Relaxed structures: P42/mnm V8N(100) on Fm-3m Au(111)

2 cells of V8N(100) on 7 of Au(111), with [001] along [10-1]; the film is strained by +4.6% and −4.4% in the plane and +0.1% along its normal. The learned potential PET-MAD placed the film on the substrate, for up to three pairs of terminations. DFT then relaxed up to 6 Å on each side of the interface, with the rest of the substrate held and the rest of the film rigid, and the same atoms of each slab alone.

The interface (35 Au, 6 N and 48 V atoms), relaxed in r2SCAN+rVV10:
89
Lattice="2.9074 0 0 -1.4537 17.6249 0 0 0 36" pbc="T T F"
Au 0.001 1.676 6.545
Au 1.455 4.194 6.545
Au 0.001 6.712 6.545
Au 1.455 9.229 6.545
Au 0.002 11.747 6.545
Au 1.455 14.265 6.545
Au 0.001 16.783 6.545
Au 1.454 2.514 8.973
Au 0 5.032 8.973
Au 1.454 7.549 8.973
Au 0 10.067 8.973
Au 1.454 12.585 8.973
Au 0 15.103 8.973
Au -1.454 17.621 8.973
Au 1.454 0.839 11.345
Au 0 3.357 11.345
Au 1.454 5.875 11.345
Au 0 8.393 11.345
Au 1.454 10.911 11.345
Au 0 13.428 11.345
Au 1.454 15.946 11.345
Au -0.045 11.712 13.634
Au 0.055 1.644 13.7
Au 1.542 4.188 13.686
Au 1.446 14.311 13.704
Au 0.02 6.719 13.76
Au 1.426 9.195 13.771
Au 0.017 16.79 13.785
Au 1.357 12.562 15.929
Au 1.563 2.424 16.054
Au 0.283 5.023 16.1
Au -0.084 10.066 16.16
Au -0.062 15.052 16.227
Au 1.453 17.538 16.236
Au 1.556 7.518 16.266
V 1.837 4.068 18.146
V -0.114 12.994 18.096
V 0.19 2.071 18.337
V 1.154 11 18.358
V 1.451 0.032 18.469
V -0.647 8.848 18.466
V 0.448 6.619 18.569
V 1.36 15.491 18.553
N 1.899 5.518 19.385
N -0.124 14.371 19.404
V 1.678 2.249 20.44
V 0.43 4.519 20.423
V -0.395 11.094 20.432
V 1.292 13.338 20.413
V 0.057 0.134 20.571
V 0.8 8.965 20.551
V 2.025 6.891 20.769
V -0.066 15.716 20.795
V 0.225 2.507 22.433
V 0.987 11.317 22.427
V 1.853 4.544 22.649
V -0.282 13.355 22.65
V 1.591 0.145 22.782
V 0.632 6.672 22.775
V -0.59 8.957 22.776
V 1.396 15.486 22.784
N 0.177 1.141 23.78
N 0.904 9.954 23.78
V 1.658 2.137 24.77
V 0.43 4.411 24.761
V -0.523 10.949 24.77
V 1.156 13.223 24.761
V 2.104 6.547 24.891
V -0.076 15.36 24.891
V 0.819 8.575 25.108
V -1.362 17.387 25.108
V 1.911 4.229 26.772
V -0.27 13.042 26.772
V 0.293 2.132 26.975
V 1.02 10.944 26.975
V 0.582 6.548 27.145
V -0.636 8.784 27.071
V 1.308 15.36 27.145
V 0.091 17.596 27.071
N 2.003 5.607 28.241
N -0.177 14.419 28.241
V 0.516 4.375 28.827
V 1.243 13.187 28.827
V 1.801 2.198 28.977
V -0.38 11.01 28.977
V 0.11 0.062 29.09
V 0.836 8.875 29.09
V 2.078 7.06 29.476
V -0.103 15.872 29.476

The strained slab of P42/mnm V8N(100) alone (6 N and 48 V atoms), relaxed in r2SCAN+rVV10:
54
Lattice="2.9074 0 0 -1.4537 17.6249 0 0 0 25.6" pbc="T T F"
V 1.955 4.102 7.06
V -0.226 12.914 7.06
V 1.47 0.083 7.513
V 0.286 2.157 7.472
V -0.711 8.896 7.513
V 1.013 10.97 7.472
V 0.559 6.732 7.69
V 1.286 15.544 7.69
N 1.979 5.492 8.327
N -0.202 14.304 8.327
V 0.495 4.512 9.402
V 1.222 13.325 9.402
V 1.733 2.277 9.486
V -0.447 11.09 9.486
V 0.07 0.143 9.589
V 0.796 8.956 9.589
V 2.074 6.855 9.788
V -0.107 15.667 9.788
V 0.249 2.5 11.457
V 0.976 11.312 11.457
V 1.875 4.539 11.665
V -0.306 13.351 11.665
V 1.605 0.131 11.812
V 0.661 6.659 11.793
V -0.575 8.943 11.812
V 1.387 15.471 11.793
N 0.188 1.131 12.804
N 0.915 9.943 12.804
V 1.669 2.126 13.794
V 0.441 4.4 13.785
V -0.512 10.938 13.794
V 1.167 13.212 13.785
V 2.115 6.536 13.915
V -0.065 15.349 13.915
V 0.83 8.564 14.132
V -1.351 17.376 14.132
V 1.922 4.218 15.796
V -0.259 13.031 15.796
V 0.304 2.121 15.999
V 1.031 10.933 15.999
V -0.625 8.773 16.095
V 0.102 17.585 16.095
V 0.593 6.537 16.169
V 1.319 15.35 16.169
N 2.014 5.596 17.265
N -0.166 14.409 17.265
V 0.527 4.364 17.851
V 1.254 13.176 17.851
V 1.812 2.187 18.001
V -0.369 10.999 18.001
V 0.121 0.052 18.114
V 0.847 8.864 18.114
V 2.088 7.049 18.5
V -0.092 15.861 18.5

The interface (35 Au, 6 N and 48 V atoms), relaxed in r2SCAN+rVV10:
89
Lattice="2.9074 0 0 -1.4537 17.6249 0 0 0 38.4" pbc="T T F"
Au 0.001 1.676 7.344
Au 1.455 4.194 7.344
Au 0.001 6.712 7.344
Au 1.455 9.229 7.344
Au 0.002 11.747 7.344
Au 1.455 14.265 7.344
Au 0.001 16.783 7.344
Au 1.454 2.514 9.772
Au 0 5.032 9.772
Au 1.454 7.549 9.772
Au 0 10.067 9.772
Au 1.454 12.585 9.772
Au 0 15.103 9.772
Au -1.454 17.621 9.772
Au 1.454 0.839 12.143
Au 0 3.357 12.143
Au 1.454 5.875 12.143
Au 0 8.393 12.143
Au 1.454 10.911 12.143
Au 0 13.428 12.143
Au 1.454 15.946 12.143
Au 1.481 14.347 14.333
Au 1.555 3.947 14.455
Au -0.094 6.704 14.48
Au -0.069 11.465 14.453
Au 0.086 17.132 14.522
Au 1.329 9.065 14.936
Au 0.094 1.726 15.64
Au 1.366 12.664 16.491
Au 0.236 4.986 16.616
Au 0.026 15.217 16.555
Au -0.674 8.696 17.571
Au 1.518 0.076 17.727
Au 0.233 2.443 18.371
Au 1.033 11.045 18.563
V 0.793 6.696 18.721
V -0.22 13.441 18.721
V 1.79 4.664 18.797
V 1.492 15.55 18.792
V 2.888 0.076 20.143
V 0.63 8.814 20.107
V 1.643 2.195 20.64
V 1.221 13.173 20.733
V 0.428 4.364 20.772
V -0.497 10.951 20.766
V 2.065 6.549 20.878
V -0.066 15.366 20.884
N 0.662 7.697 21.684
N 1.424 16.529 21.687
V 2.141 8.679 22.629
V -0.01 17.514 22.635
V 0.214 2.095 22.669
V 0.953 10.915 22.713
V 1.884 4.238 22.808
V -0.281 13.067 22.793
V 0.59 6.31 23.086
V 1.343 15.139 23.079
V 1.696 1.894 24.672
V -0.484 10.707 24.672
V 0.8 8.683 24.933
V -1.38 17.495 24.933
V 0.359 4.255 25.042
V 1.086 13.067 25.042
V 2.04 6.529 25.05
V -0.141 15.342 25.05
N 1.785 3.257 26.029
N -0.395 12.07 26.029
V 0.304 2.235 26.978
V -0.626 8.755 26.991
V 1.031 11.047 26.978
V 0.101 17.567 26.991
V 0.603 6.617 27.149
V 1.33 15.43 27.149
V 1.869 4.594 27.414
V -0.311 13.407 27.414
V 0.09 0.124 28.969
V 0.817 8.936 28.969
V 1.669 2.191 29.144
V -0.512 11.003 29.144
V 0.443 4.333 29.39
V 2.17 6.706 29.379
V 1.17 13.145 29.39
V -0.011 15.519 29.379
N 0.739 7.543 30.472
N 1.466 16.356 30.472
V 0.111 2.157 31.035
V -0.672 8.804 30.987
V 0.838 10.969 31.035
V 0.055 17.617 30.987

The strained slab of P42/mnm V8N(100) alone (6 N and 48 V atoms), relaxed in r2SCAN+rVV10:
54
Lattice="2.9074 0 0 -1.4537 17.6249 0 0 0 25.6" pbc="T T F"
V 0.894 6.467 6.629
V 1.104 15.191 6.636
V 1.89 4.649 6.675
V -0.061 13.318 6.724
V 0.608 8.929 8.132
V 2.843 0.143 8.174
V 1.612 2.213 8.424
V -0.566 10.951 8.426
V 0.434 4.346 8.645
V 2.059 6.526 8.739
V 1.256 13.148 8.659
V -0.143 15.333 8.711
N 0.643 7.691 9.567
N 1.348 16.497 9.566
V 0.176 2.09 10.534
V 2.116 8.696 10.532
V 0.908 10.9 10.538
V -0.063 17.505 10.541
V 1.867 4.224 10.712
V -0.309 13.038 10.72
V 1.307 15.131 10.948
V 0.564 6.317 10.954
V 1.666 1.876 12.553
V -0.514 10.689 12.553
V 0.77 8.665 12.814
V -1.41 17.477 12.814
V 0.329 4.237 12.923
V 2.01 6.511 12.932
V 1.056 13.049 12.923
V -0.171 15.324 12.932
N 1.755 3.239 13.911
N -0.425 12.052 13.911
V 0.274 2.217 14.859
V -0.656 8.737 14.873
V 1.001 11.029 14.859
V 0.071 17.549 14.873
V 0.573 6.599 15.03
V 1.3 15.412 15.03
V 1.839 4.576 15.295
V -0.341 13.389 15.295
V 0.06 0.106 16.85
V 0.787 8.918 16.85
V 1.639 2.172 17.025
V -0.542 10.985 17.025
V 0.413 4.315 17.271
V 2.14 6.688 17.261
V 1.139 13.127 17.271
V -0.041 15.501 17.261
N 0.709 7.525 18.353
N 1.436 16.338 18.353
V 0.081 2.139 18.916
V -0.702 8.786 18.868
V 0.808 10.951 18.916
V 0.025 17.599 18.868

The interface (35 Au, 6 N and 48 V atoms), relaxed in r2SCAN+rVV10:
89
Lattice="2.9074 0 0 -1.4537 17.6249 0 0 0 38.4" pbc="T T F"
Au 0.001 1.676 7.221
Au 1.455 4.194 7.221
Au 0.001 6.712 7.221
Au 1.455 9.229 7.221
Au 0.002 11.747 7.221
Au 1.455 14.265 7.221
Au 0.001 16.783 7.221
Au 1.454 2.514 9.648
Au 0 5.032 9.648
Au 1.454 7.549 9.648
Au 0 10.067 9.648
Au 1.454 12.585 9.648
Au 0 15.103 9.648
Au -1.454 17.621 9.648
Au 1.454 0.839 12.02
Au 0 3.357 12.02
Au 1.454 5.875 12.02
Au 0 8.393 12.02
Au 1.454 10.911 12.02
Au 0 13.428 12.02
Au 1.454 15.946 12.02
Au 0.017 6.769 14.322
Au 0.056 1.584 14.424
Au 1.525 4.174 14.353
Au 1.411 9.327 14.388
Au -0.089 11.743 14.397
Au 1.39 14.247 14.356
Au 0.012 16.776 14.453
Au 1.494 7.748 16.62
Au 1.572 2.532 16.705
Au 0.19 5.13 16.683
Au -0.112 15.026 16.658
Au 1.294 12.101 16.776
Au 1.397 0.408 18.329
Au -0.552 9.817 18.268
V 1.306 15.718 18.748
V 0.107 7.056 18.79
V -0.263 13.36 18.817
V 1.667 4.667 18.88
N 0.192 3.575 19.607
N 1.165 12.374 19.657
V 0.861 9.137 20.461
V -0.011 0.352 20.568
V 1.646 2.693 20.614
V -0.313 11.483 20.641
V -0.151 15.826 20.744
V 1.862 7.009 20.816
V 0.274 4.975 21.033
V 1.2 13.816 21.024
V 1.431 0.561 22.594
V -0.711 9.363 22.561
V 0.14 2.579 22.861
V 0.959 11.398 22.881
V 1.812 4.71 22.989
V 0.609 6.989 23.016
V -0.278 13.538 22.978
V 1.339 15.836 22.972
N 2.099 8.028 23.945
N -0.08 16.827 23.953
V 2.86 0.199 24.941
V 1.632 2.473 24.932
V 0.679 9.011 24.941
V -0.549 11.285 24.932
V 0.39 4.628 25.054
V 1.117 13.441 25.054
V 2.016 6.658 25.314
V -0.164 15.471 25.314
V 0.195 2.267 26.913
V 0.922 11.079 26.913
V 1.493 0.181 27.144
V -0.688 8.994 27.144
V 1.759 4.62 27.289
V 0.546 6.839 27.335
V -0.421 13.433 27.289
V 1.273 15.651 27.335
N 0.29 3.666 28.275
N 1.017 12.478 28.275
V 0.099 0.305 29.187
V 1.701 2.494 29.161
V 0.826 9.117 29.187
V -0.48 11.307 29.161
V 1.979 6.913 29.399
V -0.201 15.725 29.399
V 0.315 4.867 29.738
V 1.042 13.679 29.738
V 1.591 0.426 31.107
V -0.59 9.239 31.107
V 0.318 2.39 31.17
V 1.044 11.203 31.17

The strained slab of P42/mnm V8N(100) alone (6 N and 48 V atoms), relaxed in r2SCAN+rVV10:
54
Lattice="2.9074 0 0 -1.4537 17.6249 0 0 0 25.6" pbc="T T F"
V 1.788 4.823 6.7
V 0.335 6.962 6.678
V -0.392 13.635 6.7
V 1.061 15.774 6.678
N 0.296 3.552 7.238
N 1.023 12.365 7.238
V 0.038 0.379 8.311
V 1.734 2.714 8.318
V 0.764 9.191 8.311
V -0.446 11.527 8.318
V 1.961 7.033 8.573
V -0.219 15.845 8.573
V 0.392 4.965 8.733
V 1.119 13.778 8.733
V 1.436 0.588 10.295
V -0.745 9.401 10.295
V 0.173 2.62 10.576
V 0.9 11.433 10.576
V 1.866 4.745 10.724
V -0.315 13.557 10.724
V 0.603 7.029 10.766
V 1.33 15.841 10.766
N 2.092 8.065 11.69
N -0.088 16.877 11.69
V 2.85 0.239 12.68
V 1.622 2.513 12.671
V 0.669 9.052 12.68
V -0.559 11.325 12.671
V 0.38 4.669 12.793
V 1.107 13.481 12.793
V 2.006 6.699 13.053
V -0.174 15.511 13.053
V 0.185 2.307 14.652
V 0.912 11.12 14.652
V 1.483 0.222 14.883
V -0.698 9.034 14.883
V 1.749 4.661 15.028
V -0.431 13.473 15.028
V 0.536 6.879 15.074
V 1.263 15.692 15.074
N 0.28 3.706 16.013
N 1.007 12.518 16.013
V 0.089 0.345 16.926
V 1.691 2.535 16.9
V 0.816 9.158 16.926
V -0.49 11.347 16.9
V 1.969 6.953 17.137
V -0.211 15.766 17.137
V 0.305 4.907 17.477
V 1.032 13.72 17.477
V 1.581 0.467 18.846
V -0.6 9.279 18.846
V 0.307 2.431 18.909
V 1.034 11.243 18.909
